Relaxed structures: Ni(111) on S-ended Ti2SC(0001) (211 MAX structure)

The metal film is strained to fit the substrate, and the learned potential PET-MAD placed it. DFT then relaxed the substrate's upper half and the film's two nearest planes, with the rest of the film rigid.

The substrate's slab alone (14 C, 14 S and 28 Ti atoms), relaxed in r2SCAN+rVV10:
56
Lattice="-1.5977 8.302 0 -7.9886 2.7673 0 0 0 28.4004" pbc="T T F"
Ti -1.598 0.923 5.5
Ti -6.391 3.69 5.5
Ti -3.196 3.69 5.5
Ti -7.989 6.457 5.5
Ti -4.794 6.457 5.5
Ti -1.598 6.458 5.5
Ti -6.391 9.225 5.5
C 0 0 6.503
C -4.793 2.768 6.503
C -1.598 2.768 6.503
C -6.391 5.535 6.503
C -3.195 5.535 6.503
C -7.989 8.302 6.503
C -4.793 8.302 6.503
Ti -3.195 1.845 7.686
Ti -7.988 4.612 7.686
Ti -4.793 4.612 7.686
Ti -1.598 4.612 7.686
Ti -6.391 7.38 7.686
Ti -3.195 7.38 7.686
Ti -7.988 10.147 7.686
S -1.598 0.922 9.363
S -6.391 3.69 9.363
S -3.195 3.69 9.363
S -7.989 6.457 9.363
S -4.793 6.457 9.363
S -1.598 6.457 9.363
S -6.391 9.224 9.363
Ti -3.195 1.845 11.053
Ti -7.989 4.612 11.053
Ti -4.793 4.612 11.053
Ti -1.598 4.612 11.053
Ti -6.391 7.38 11.053
Ti -3.195 7.38 11.053
Ti -7.989 10.147 11.053
C 0 0 12.146
C -4.793 2.767 12.146
C -1.598 2.767 12.146
C -6.391 5.535 12.146
C -3.196 5.535 12.146
C -7.989 8.302 12.146
C -4.793 8.302 12.146
Ti -1.599 0.922 13.4
Ti -6.392 3.69 13.4
Ti -3.196 3.69 13.4
Ti -7.99 6.457 13.4
Ti -4.794 6.457 13.4
Ti -1.599 6.457 13.4
Ti -6.392 9.224 13.4
S -3.196 1.845 14.904
S -7.989 4.612 14.904
S -4.793 4.612 14.904
S -1.598 4.612 14.904
S -6.391 7.38 14.904
S -3.196 7.38 14.904
S -7.989 10.147 14.904

The strained film alone (48 Ni atoms), relaxed in r2SCAN+rVV10:
48
Lattice="-1.5977 8.302 0 -7.9886 2.7673 0 0 0 28.4004" pbc="T T F"
Ni -2.857 1.31 17.17
Ni -0.461 1.771 17.17
Ni -6.852 2.694 17.17
Ni -4.455 3.155 17.17
Ni -2.058 3.616 17.17
Ni -6.053 5 17.17
Ni -3.656 5.461 17.17
Ni -1.26 5.922 17.17
Ni -7.65 6.845 17.17
Ni -5.254 7.306 17.17
Ni -2.857 7.767 17.17
Ni -6.852 9.151 17.17
Ni -1.527 0.848 19.159
Ni -5.521 2.232 19.159
Ni -3.125 2.693 19.159
Ni -0.728 3.154 19.159
Ni -7.119 4.077 19.159
Ni -4.723 4.538 19.159
Ni -2.326 4.999 19.159
Ni -6.32 6.383 19.159
Ni -3.924 6.844 19.159
Ni -1.527 7.305 19.159
Ni -7.918 8.228 19.159
Ni -5.521 8.689 19.159
Ni -0.197 0.386 21.158
Ni -4.192 1.77 21.158
Ni -1.795 2.231 21.158
Ni -5.789 3.614 21.158
Ni -3.393 4.076 21.158
Ni -0.996 4.537 21.158
Ni -7.387 5.459 21.158
Ni -4.991 5.921 21.158
Ni -2.594 6.382 21.158
Ni -6.588 7.765 21.158
Ni -4.192 8.227 21.158
Ni -8.186 9.61 21.158
Ni -2.86 1.308 23.16
Ni -0.464 1.77 23.16
Ni -6.855 2.692 23.16
Ni -4.458 3.153 23.16
Ni -2.061 3.615 23.16
Ni -6.056 4.998 23.16
Ni -3.659 5.459 23.16
Ni -1.263 5.921 23.16
Ni -7.654 6.843 23.16
Ni -5.257 7.304 23.16
Ni -2.86 7.766 23.16
Ni -6.855 9.149 23.16
